Relaxed structures from a DFT study of Bi at the Σ3 (112)[1-10] symmetric tilt grain boundary in fcc Cu

They can include metastable forms and reference structures, such as a clean host or a free molecule. Learned potentials proposed many of the starting structures, and made any amorphous part.

A periodic cell (1 Bi and 231 Cu atoms), relaxed in r2SCAN with the first 20 atoms held:
232
Lattice="5.0567 6.1932 0 -5.0567 6.1932 0 0 0 42.5377" pbc="T T T"
Cu 0 0.061 0.922
Cu -1.264 4.151 0.874
Cu 1.264 4.15 0.874
Cu -2.528 6.254 0.922
Cu 0 6.254 0.922
Cu 2.528 6.254 0.922
Cu -1.264 10.344 0.874
Cu 1.264 10.344 0.874
Cu -2.529 3.63 40.982
Cu 0 3.63 40.982
Cu 2.529 3.63 40.982
Cu 0 9.823 40.982
Cu -3.793 5.758 41.424
Cu -1.264 5.758 41.424
Cu 1.264 5.758 41.424
Cu 3.793 5.758 41.424
Cu -1.264 1.926 42.401
Cu 1.264 1.926 42.401
Cu -1.264 8.119 42.401
Cu 1.264 8.119 42.401
Cu 0.001 2.336 2.015
Cu -2.527 8.529 2.015
Cu 0.001 8.529 2.015
Cu 2.53 8.529 2.014
Cu -3.791 6.604 2.956
Cu -1.263 6.604 2.956
Cu 1.266 6.605 2.956
Cu 3.794 6.605 2.956
Cu -2.526 4.522 3.2
Cu 0.003 4.522 3.2
Cu 2.531 4.522 3.199
Cu 0.003 10.715 3.2
Cu -1.262 2.581 4.187
Cu 1.266 2.581 4.187
Cu -1.262 8.774 4.187
Cu 1.267 8.774 4.187
Cu 0.001 0.552 5.018
Cu -2.527 6.745 5.018
Cu 0.001 6.745 5.018
Cu 2.53 6.745 5.018
Cu -3.792 4.681 5.509
Cu -1.264 4.682 5.509
Cu 1.265 4.681 5.508
Cu 3.793 4.681 5.509
Cu 0 2.66 6.365
Cu -2.528 8.854 6.365
Cu 0 8.854 6.364
Cu 2.529 8.854 6.365
Cu -3.794 6.79 7.13
Cu -1.265 6.79 7.13
Cu 1.263 6.791 7.13
Cu 3.791 6.791 7.13
Cu -2.531 4.734 7.753
Cu -0.002 4.734 7.753
Cu 2.525 4.734 7.752
Cu -0.003 10.927 7.753
Cu -1.267 2.688 8.542
Cu 1.261 2.688 8.542
Cu -1.267 8.881 8.542
Cu 1.261 8.881 8.542
Cu -0.004 0.626 9.279
Cu -2.532 6.819 9.278
Cu -0.003 6.819 9.279
Cu 2.525 6.819 9.28
Cu -3.798 4.763 9.958
Cu -1.269 4.763 9.959
Cu 1.259 4.763 9.959
Cu 3.787 4.763 9.959
Cu -0.006 2.71 10.721
Cu -2.534 8.903 10.72
Cu -0.005 8.904 10.721
Cu 2.523 8.903 10.721
Cu -3.799 6.845 11.445
Cu -1.271 6.846 11.445
Cu 1.258 6.845 11.447
Cu 3.786 6.845 11.447
Cu -2.536 4.787 12.146
Cu -0.009 4.788 12.146
Cu 2.521 4.787 12.148
Cu -0.007 10.981 12.147
Cu -1.273 2.732 12.907
Cu 1.255 2.733 12.902
Cu -1.272 8.926 12.902
Cu 1.257 8.926 12.907
Cu -0.007 0.675 13.619
Cu -2.538 6.869 13.615
Cu -0.01 6.869 13.619
Cu 2.519 6.869 13.62
Cu -3.8 4.809 14.327
Cu -1.276 4.809 14.327
Cu 1.252 4.81 14.324
Cu 3.785 4.81 14.324
Cu -0.01 2.753 15.099
Cu -2.539 8.948 15.092
Cu -0.011 8.946 15.099
Cu 2.518 8.947 15.106
Cu -3.798 6.893 15.788
Cu -1.281 6.893 15.788
Cu 1.252 6.895 15.79
Cu 3.782 6.895 15.79
Cu -2.54 4.833 16.503
Cu -0.014 4.83 16.493
Cu 2.517 4.834 16.486
Cu -0.01 11.023 16.493
Cu -1.278 2.779 17.317
Cu 1.257 2.78 17.302
Cu -1.283 8.974 17.302
Cu 1.252 8.972 17.318
Cu 0.009 0.73 17.933
Cu -0.036 6.923 17.932
Cu -2.542 6.933 17.969
Cu 2.514 6.921 17.954
Cu 1.255 4.841 18.645
Cu 3.775 4.842 18.646
Cu -3.807 4.863 18.658
Cu -1.276 4.863 18.657
Cu -0.012 2.827 19.559
Cu -2.543 9.024 19.598
Cu -0.017 9.021 19.561
Cu 2.513 9.017 19.61
Cu 1.15 6.868 20.017
Cu 3.873 6.869 20.018
Cu -3.782 6.909 20.123
Cu -1.308 6.908 20.122
Cu 1.167 4.426 21.048
Cu -1.31 4.593 21.039
Cu -1.201 10.622 21.048
Cu 1.279 10.787 21.039
Cu -1.126 2.416 21.886
Cu 1.106 8.611 21.885
Cu 1.3 2.275 22.109
Cu -1.323 8.47 22.105
Cu 0.084 0.181 22.243
Cu -0.116 6.375 22.242
Bi 2.512 6.439 22.242
Cu -2.544 6.349 22.258
Cu -2.541 3.999 23.266
Cu -0.017 4.075 23.294
Cu -0.008 10.268 23.294
Cu 2.516 3.988 23.382
Cu -3.791 5.94 24.322
Cu -1.293 5.94 24.323
Cu 0 1.873 24.429
Cu 1.19 5.937 24.425
Cu 3.839 5.937 24.425
Cu -0.023 8.066 24.427
Cu -2.54 8.023 24.518
Cu 2.517 8.05 24.622
Cu 1.245 3.749 25.541
Cu -1.272 3.772 25.501
Cu -1.27 9.942 25.54
Cu 1.247 9.964 25.501
Cu -2.541 5.78 26.39
Cu -0.04 5.768 26.424
Cu 2.516 5.773 26.423
Cu 0.016 11.961 26.423
Cu -1.258 1.653 26.83
Cu 1.258 1.654 26.844
Cu -1.28 7.848 26.843
Cu 1.237 7.847 26.829
Cu -2.539 3.67 27.7
Cu -0.016 3.665 27.719
Cu 2.518 3.669 27.726
Cu -0.006 9.858 27.719
Cu -3.795 5.737 28.509
Cu -1.283 5.737 28.509
Cu 1.249 5.739 28.507
Cu 3.788 5.739 28.507
Cu -0.007 1.607 29.1
Cu -2.537 7.803 29.109
Cu -0.01 7.8 29.1
Cu 2.52 7.804 29.089
Cu -1.276 3.657 29.898
Cu 1.253 3.66 29.903
Cu 1.258 9.849 29.898
Cu -1.271 9.852 29.903
Cu -0.01 5.729 30.648
Cu 2.521 5.731 30.644
Cu -0.006 11.922 30.648
Cu -2.536 5.729 30.651
Cu -1.272 1.599 31.315
Cu 1.257 1.6 31.32
Cu -1.27 7.792 31.32
Cu 1.258 7.792 31.314
Cu -2.535 3.658 32.082
Cu -0.008 3.659 32.084
Cu 2.522 3.66 32.083
Cu -0.005 9.852 32.083
Cu -3.798 5.726 32.814
Cu -1.27 5.726 32.815
Cu 1.259 5.726 32.812
Cu 3.787 5.726 32.812
Cu -0.006 1.598 33.511
Cu -2.533 7.791 33.512
Cu -0.004 7.791 33.511
Cu 2.524 7.791 33.51
Cu -1.269 3.66 34.27
Cu 1.26 3.661 34.27
Cu -1.268 9.854 34.27
Cu 1.26 9.854 34.27
Cu -2.532 5.725 34.987
Cu -0.003 5.725 34.986
Cu 2.525 5.725 34.986
Cu -0.004 11.918 34.986
Cu -1.267 1.599 35.693
Cu 1.261 1.599 35.693
Cu -1.267 7.792 35.693
Cu 1.262 7.792 35.692
Cu -2.531 3.662 36.469
Cu -0.003 3.662 36.468
Cu 2.526 3.662 36.468
Cu -0.002 9.856 36.468
Cu -3.795 5.722 37.157
Cu -1.266 5.721 37.157
Cu 1.263 5.722 37.156
Cu 3.791 5.722 37.156
Cu -0.001 1.6 37.863
Cu -2.529 7.794 37.863
Cu -0.001 7.793 37.862
Cu 2.527 7.794 37.863
Cu -1.265 3.662 38.688
Cu 1.264 3.662 38.687
Cu -1.264 9.855 38.688
Cu 1.263 9.855 38.688
Cu -2.528 5.715 39.312
Cu 0 5.715 39.312
Cu 2.528 5.715 39.312
Cu 0 11.908 39.312
Cu -1.263 1.603 40.018
Cu 1.265 1.603 40.018
Cu -1.263 7.796 40.018
Cu 1.265 7.796 40.018

A slab (1 Bi and 231 Cu atoms), relaxed in r2SCAN with the first 20 atoms held:
232
Lattice="5.0567 6.1932 0 -5.0567 6.1932 0 0 0 54.39" pbc="T T F"
Cu -2.526 3.67 26.237
Cu 0.003 3.67 26.237
Cu 2.531 3.67 26.237
Cu 0.003 9.863 26.237
Cu -3.79 5.796 26.675
Cu -1.262 5.796 26.675
Cu 1.267 5.796 26.675
Cu 3.795 5.796 26.675
Cu -1.262 1.969 27.656
Cu 1.267 1.969 27.656
Cu -1.262 8.162 27.656
Cu 1.267 8.162 27.656
Cu 0.003 0.103 28.703
Cu -1.262 4.193 28.675
Cu 1.267 4.193 28.675
Cu -2.526 6.297 28.703
Cu 0.003 6.297 28.703
Cu 2.531 6.297 28.703
Cu -1.262 10.386 28.675
Cu 1.267 10.386 28.675
Cu -1.277 3.773 6.471
Cu 1.252 3.774 6.471
Cu -1.277 9.967 6.471
Cu 1.251 9.967 6.471
Cu -2.541 5.8 7.1
Cu -0.013 5.8 7.1
Cu 2.515 5.8 7.1
Cu -0.013 11.994 7.1
Cu -1.278 1.651 7.755
Cu 1.251 1.651 7.755
Cu -1.278 7.844 7.755
Cu 1.251 7.844 7.755
Cu -2.542 3.702 8.555
Cu -0.013 3.702 8.555
Cu 2.515 3.702 8.555
Cu -0.013 9.896 8.555
Cu -3.806 5.803 9.267
Cu -1.277 5.803 9.267
Cu 1.251 5.803 9.267
Cu 3.779 5.803 9.267
Cu -0.012 1.666 9.986
Cu -2.541 7.859 9.986
Cu -0.012 7.859 9.986
Cu 2.516 7.859 9.986
Cu -1.275 3.735 10.724
Cu 1.253 3.735 10.724
Cu -1.275 9.928 10.724
Cu 1.253 9.928 10.724
Cu -2.538 5.799 11.454
Cu -0.01 5.799 11.454
Cu 2.518 5.799 11.454
Cu -0.01 11.992 11.454
Cu -1.274 1.669 12.179
Cu 1.255 1.669 12.179
Cu -1.274 7.862 12.179
Cu 1.255 7.862 12.179
Cu -2.538 3.732 12.913
Cu -0.01 3.732 12.913
Cu 2.519 3.732 12.913
Cu -0.01 9.926 12.913
Cu -3.801 5.797 13.645
Cu -1.273 5.797 13.645
Cu 1.255 5.797 13.645
Cu 3.784 5.797 13.645
Cu -0.008 1.667 14.372
Cu -2.536 7.86 14.372
Cu -0.008 7.86 14.372
Cu 2.521 7.86 14.372
Cu -1.271 3.729 15.102
Cu 1.258 3.729 15.102
Cu -1.271 9.923 15.102
Cu 1.258 9.923 15.102
Cu -2.534 5.792 15.834
Cu -0.006 5.792 15.834
Cu 2.523 5.792 15.833
Cu -0.006 11.986 15.833
Cu -1.27 1.663 16.56
Cu 1.259 1.663 16.56
Cu -1.27 7.856 16.56
Cu 1.259 7.856 16.56
Cu -2.533 3.726 17.296
Cu -0.005 3.726 17.296
Cu 2.523 3.726 17.296
Cu -0.005 9.919 17.296
Cu -3.796 5.787 18.023
Cu -1.268 5.787 18.023
Cu 1.261 5.787 18.023
Cu 3.789 5.787 18.023
Cu -0.003 1.659 18.746
Cu -2.531 7.853 18.746
Cu -0.003 7.853 18.746
Cu 2.526 7.852 18.746
Cu -1.266 3.722 19.495
Cu 1.262 3.722 19.495
Cu -1.266 9.915 19.495
Cu 1.262 9.915 19.495
Cu -2.53 5.783 20.211
Cu -0.002 5.783 20.211
Cu 2.527 5.783 20.211
Cu -0.002 11.976 20.211
Cu -1.265 1.656 20.929
Cu 1.263 1.656 20.929
Cu -1.265 7.849 20.929
Cu 1.263 7.849 20.929
Cu -2.529 3.717 21.702
Cu 0 3.717 21.702
Cu 2.528 3.717 21.702
Cu 0 9.91 21.702
Cu -3.792 5.774 22.392
Cu -1.264 5.774 22.392
Cu 1.265 5.774 22.392
Cu 3.793 5.774 22.392
Cu 0.002 1.652 23.104
Cu -2.527 7.845 23.105
Cu 0.001 7.845 23.105
Cu 2.53 7.845 23.104
Cu -1.262 3.711 23.93
Cu 1.266 3.711 23.931
Cu -1.262 9.904 23.931
Cu 1.266 9.905 23.931
Cu -2.526 5.763 24.555
Cu 0.002 5.763 24.555
Cu 2.531 5.763 24.555
Cu 0.002 11.956 24.556
Cu -1.26 1.648 25.266
Cu 1.268 1.648 25.266
Cu -1.26 7.841 25.266
Cu 1.268 7.842 25.266
Cu 0.004 2.362 29.82
Cu -2.524 8.556 29.82
Cu 0.004 8.556 29.82
Cu 2.532 8.556 29.82
Cu -3.789 6.603 30.742
Cu -1.26 6.603 30.743
Cu 1.268 6.603 30.742
Cu 3.797 6.603 30.741
Cu -2.524 4.519 31.042
Cu 0.006 4.519 31.042
Cu 2.533 4.519 31.046
Cu 0.005 10.712 31.045
Cu -1.26 2.548 32.008
Cu 1.269 2.548 32.007
Cu -1.259 8.741 32.007
Cu 1.269 8.741 32.007
Cu 0.004 0.491 32.819
Cu -2.525 6.685 32.82
Cu 0.005 6.685 32.82
Cu 2.532 6.684 32.819
Cu -1.261 4.621 33.357
Cu 1.267 4.621 33.361
Cu -1.261 10.814 33.362
Cu 1.268 10.814 33.361
Cu 0.003 2.583 34.197
Cu -2.526 8.776 34.196
Cu 0.003 8.776 34.196
Cu 2.531 8.776 34.197
Cu -1.262 6.704 34.949
Cu -3.791 6.704 34.952
Cu 1.267 6.705 34.952
Cu 3.795 6.704 34.95
Cu -2.526 4.643 35.604
Cu -0.001 4.643 35.604
Cu 2.528 4.643 35.603
Cu 0.002 10.836 35.604
Cu -1.264 2.587 36.385
Cu 1.264 2.587 36.383
Cu -1.264 8.78 36.38
Cu 1.265 8.781 36.383
Cu -0.003 0.519 37.118
Cu -2.528 6.712 37.117
Cu -0.002 6.711 37.116
Cu 2.529 6.712 37.118
Cu -3.795 4.653 37.816
Cu -1.266 4.651 37.822
Cu 1.262 4.652 37.817
Cu 3.79 4.651 37.814
Cu -0.001 2.591 38.571
Cu -2.529 8.784 38.568
Cu -0.004 8.784 38.568
Cu 2.525 8.784 38.571
Cu -3.795 6.719 39.296
Cu -1.267 6.72 39.299
Cu 1.262 6.72 39.296
Cu 3.79 6.719 39.304
Cu -2.535 4.657 40.019
Cu -0.001 4.657 40.019
Cu 2.527 4.656 40.016
Cu -0.006 10.85 40.016
Cu -1.269 2.594 40.753
Cu 1.263 2.595 40.755
Cu -1.269 8.79 40.761
Cu 1.255 8.788 40.755
Cu -0.002 0.53 41.484
Cu -2.535 6.724 41.482
Cu -0.004 6.723 41.482
Cu 2.519 6.723 41.485
Cu -3.802 4.662 42.216
Cu -1.27 4.661 42.208
Cu 1.262 4.661 42.216
Cu 3.787 4.663 42.217
Cu -0.004 2.599 42.938
Cu 2.519 8.792 42.938
Cu -2.534 8.79 42.952
Cu -0.007 8.79 42.952
Cu -3.795 6.728 43.682
Cu -1.271 6.73 43.669
Cu 1.252 6.729 43.682
Cu 3.785 6.734 43.668
Cu -2.534 4.664 44.403
Cu -0.009 4.665 44.403
Cu 2.524 4.66 44.412
Cu -0.011 10.853 44.412
Cu -1.273 2.622 45.118
Cu 1.256 2.606 45.131
Cu -1.273 8.793 45.147
Cu 1.255 8.799 45.132
Cu -0.008 0.514 45.828
Cu 2.516 6.707 45.828
Cu -2.523 6.699 45.86
Cu -0.026 6.699 45.86
Cu 1.266 4.641 46.623
Cu -1.274 4.654 46.648
Cu 3.783 4.659 46.649
Cu 1.242 10.834 46.622
Cu -0.015 2.611 47.284
Cu -2.541 8.792 47.31
Cu -0.009 8.792 47.31
Cu 2.523 8.804 47.284
Cu -3.877 6.756 47.938
Cu 1.326 6.757 47.937
Cu 3.782 6.78 47.914
Bi -1.276 6.649 48.587

A slab (1 Bi and 232 Cu atoms), relaxed in r2SCAN with the first 20 atoms held:
233
Lattice="5.0567 6.1932 0 -5.0567 6.1932 0 0 0 54.39" pbc="T T F"
Cu -2.526 3.67 26.237
Cu 0.003 3.67 26.237
Cu 2.531 3.67 26.237
Cu 0.003 9.863 26.237
Cu -3.79 5.796 26.675
Cu -1.262 5.796 26.675
Cu 1.267 5.796 26.675
Cu 3.795 5.796 26.675
Cu -1.262 1.969 27.656
Cu 1.267 1.969 27.656
Cu -1.262 8.162 27.656
Cu 1.267 8.162 27.656
Cu 0.003 0.103 28.703
Cu -1.262 4.193 28.675
Cu 1.267 4.193 28.675
Cu -2.526 6.297 28.703
Cu 0.003 6.297 28.703
Cu 2.531 6.297 28.703
Cu -1.262 10.386 28.675
Cu 1.267 10.386 28.675
Cu -1.276 3.773 6.472
Cu 1.252 3.773 6.472
Cu -1.276 9.966 6.472
Cu 1.252 9.966 6.472
Cu -2.541 5.8 7.1
Cu -0.012 5.8 7.1
Cu 2.516 5.8 7.1
Cu -0.012 11.993 7.1
Cu -1.277 1.65 7.755
Cu 1.251 1.65 7.755
Cu -1.277 7.843 7.755
Cu 1.251 7.843 7.755
Cu -2.541 3.702 8.555
Cu -0.013 3.702 8.555
Cu 2.516 3.702 8.555
Cu -0.013 9.895 8.555
Cu -3.805 5.802 9.268
Cu -1.277 5.802 9.268
Cu 1.252 5.802 9.268
Cu 3.78 5.802 9.268
Cu -0.012 1.665 9.986
Cu -2.54 7.859 9.986
Cu -0.012 7.859 9.986
Cu 2.517 7.859 9.986
Cu -1.275 3.735 10.725
Cu 1.254 3.735 10.725
Cu -1.275 9.928 10.725
Cu 1.253 9.928 10.725
Cu -2.538 5.799 11.454
Cu -0.009 5.799 11.454
Cu 2.519 5.799 11.454
Cu -0.01 11.992 11.454
Cu -1.273 1.668 12.179
Cu 1.255 1.668 12.179
Cu -1.273 7.862 12.179
Cu 1.255 7.862 12.179
Cu -2.537 3.732 12.914
Cu -0.009 3.732 12.913
Cu 2.519 3.732 12.913
Cu -0.009 9.925 12.913
Cu -3.801 5.797 13.645
Cu -1.272 5.797 13.646
Cu 1.256 5.797 13.646
Cu 3.784 5.797 13.645
Cu -0.007 1.666 14.372
Cu -2.535 7.859 14.372
Cu -0.007 7.859 14.372
Cu 2.521 7.859 14.372
Cu -1.27 3.729 15.103
Cu 1.258 3.729 15.103
Cu -1.27 9.922 15.103
Cu 1.258 9.922 15.103
Cu -2.534 5.792 15.834
Cu -0.005 5.792 15.834
Cu 2.523 5.792 15.834
Cu -0.005 11.985 15.834
Cu -1.269 1.663 16.561
Cu 1.259 1.663 16.561
Cu -1.269 7.856 16.561
Cu 1.259 7.856 16.561
Cu -2.533 3.725 17.297
Cu -0.005 3.725 17.297
Cu 2.524 3.726 17.297
Cu -0.005 9.919 17.297
Cu -3.796 5.787 18.023
Cu -1.268 5.787 18.023
Cu 1.261 5.787 18.023
Cu 3.789 5.787 18.023
Cu -0.002 1.659 18.746
Cu -2.53 7.852 18.746
Cu -0.002 7.852 18.746
Cu 2.526 7.852 18.746
Cu -1.266 3.722 19.495
Cu 1.263 3.722 19.495
Cu -1.266 9.915 19.495
Cu 1.263 9.915 19.495
Cu -2.53 5.783 20.211
Cu -0.001 5.783 20.211
Cu 2.527 5.783 20.211
Cu -0.001 11.976 20.211
Cu -1.265 1.655 20.929
Cu 1.264 1.655 20.929
Cu -1.265 7.849 20.929
Cu 1.264 7.849 20.929
Cu -2.528 3.717 21.702
Cu 0 3.717 21.702
Cu 2.528 3.717 21.702
Cu 0 9.91 21.702
Cu -3.792 5.774 22.392
Cu -1.263 5.774 22.392
Cu 1.265 5.774 22.392
Cu 3.794 5.774 22.392
Cu 0.002 1.652 23.104
Cu -2.527 7.845 23.105
Cu 0.002 7.845 23.104
Cu 2.53 7.845 23.105
Cu -1.262 3.711 23.931
Cu 1.266 3.711 23.931
Cu -1.262 9.904 23.931
Cu 1.266 9.904 23.931
Cu -2.526 5.762 24.556
Cu 0.003 5.763 24.556
Cu 2.531 5.763 24.555
Cu 0.002 11.956 24.555
Cu -1.26 1.648 25.266
Cu 1.268 1.648 25.266
Cu -1.26 7.841 25.266
Cu 1.268 7.841 25.266
Cu 0.004 2.364 29.82
Cu -2.524 8.557 29.82
Cu 0.004 8.557 29.82
Cu 2.533 8.556 29.819
Cu -3.788 6.605 30.741
Cu -1.259 6.605 30.741
Cu 1.269 6.606 30.742
Cu 3.797 6.605 30.742
Cu -2.523 4.521 31.041
Cu 0.006 4.521 31.043
Cu 2.534 4.522 31.045
Cu 0.006 10.714 31.042
Cu -1.259 2.551 32.006
Cu 1.27 2.551 32.006
Cu -1.259 8.745 32.007
Cu 1.27 8.745 32.006
Cu 0.005 0.495 32.82
Cu -2.524 6.689 32.818
Cu 0.004 6.689 32.82
Cu 2.533 6.689 32.819
Cu -1.261 4.626 33.357
Cu 1.268 4.625 33.359
Cu -1.259 10.819 33.36
Cu 1.269 10.819 33.358
Cu 0.004 2.588 34.193
Cu -2.524 8.781 34.195
Cu 0.004 8.781 34.194
Cu 2.533 8.781 34.194
Cu -3.788 6.71 34.951
Cu -1.262 6.71 34.95
Cu 1.267 6.711 34.95
Cu 3.796 6.711 34.951
Cu -2.526 4.649 35.603
Cu 2.531 4.649 35.601
Cu 0.001 4.651 35.603
Cu 0.003 10.843 35.604
Cu -1.261 2.595 36.379
Cu 1.266 2.595 36.38
Cu -1.261 8.787 36.379
Cu 1.266 8.787 36.379
Cu 0.001 0.527 37.117
Cu -2.528 6.72 37.12
Cu 0.001 6.721 37.117
Cu 2.53 6.719 37.117
Cu -3.792 4.659 37.816
Cu -1.264 4.659 37.816
Cu 1.265 4.659 37.815
Cu 3.792 4.659 37.815
Cu -0.001 2.6 38.566
Cu -2.528 8.791 38.566
Cu 0.001 8.793 38.566
Cu 2.529 8.791 38.562
Cu -3.794 6.727 39.3
Cu -1.263 6.727 39.3
Cu 1.264 6.728 39.299
Cu 3.792 6.727 39.299
Cu -2.529 4.664 40.016
Cu 0 4.666 40.014
Cu 2.527 4.666 40.015
Cu -0.002 10.859 40.014
Cu -1.27 2.604 40.753
Cu 1.259 2.604 40.751
Cu -1.262 8.798 40.751
Cu 1.267 8.798 40.753
Cu -0.006 0.539 41.486
Cu -2.531 6.733 41.477
Cu 0.001 6.734 41.486
Cu 2.526 6.734 41.489
Cu -3.796 4.67 42.209
Cu -1.266 4.67 42.209
Cu 1.261 4.672 42.21
Cu 3.79 4.671 42.21
Cu -0.008 2.61 42.942
Cu -2.531 8.803 42.928
Cu 0.003 8.804 42.942
Cu 2.526 8.801 42.958
Cu -3.794 6.737 43.662
Cu -1.27 6.736 43.662
Cu 1.258 6.736 43.679
Cu 3.792 6.736 43.679
Cu -2.533 4.673 44.4
Cu -0.005 4.674 44.414
Cu 2.524 4.672 44.407
Cu -0.003 10.868 44.414
Cu -1.261 2.616 45.145
Cu 1.267 2.612 45.114
Cu -1.277 8.805 45.114
Cu 1.251 8.809 45.145
Cu 0 0.538 45.844
Cu -2.534 6.723 45.843
Cu -0.011 6.731 45.844
Cu 2.523 6.721 45.841
Cu -3.783 4.661 46.629
Cu -1.287 4.661 46.629
Cu 1.214 4.654 46.614
Cu -1.227 10.847 46.613
Cu -0.014 2.608 47.311
Cu -2.534 8.787 47.328
Cu 0.002 8.802 47.313
Cu 2.522 8.805 47.301
Cu -3.797 6.762 47.936
Cu -1.27 6.762 47.936
Cu 1.241 6.775 47.976
Cu 3.804 6.776 47.976
Bi 2.523 4.661 49.051
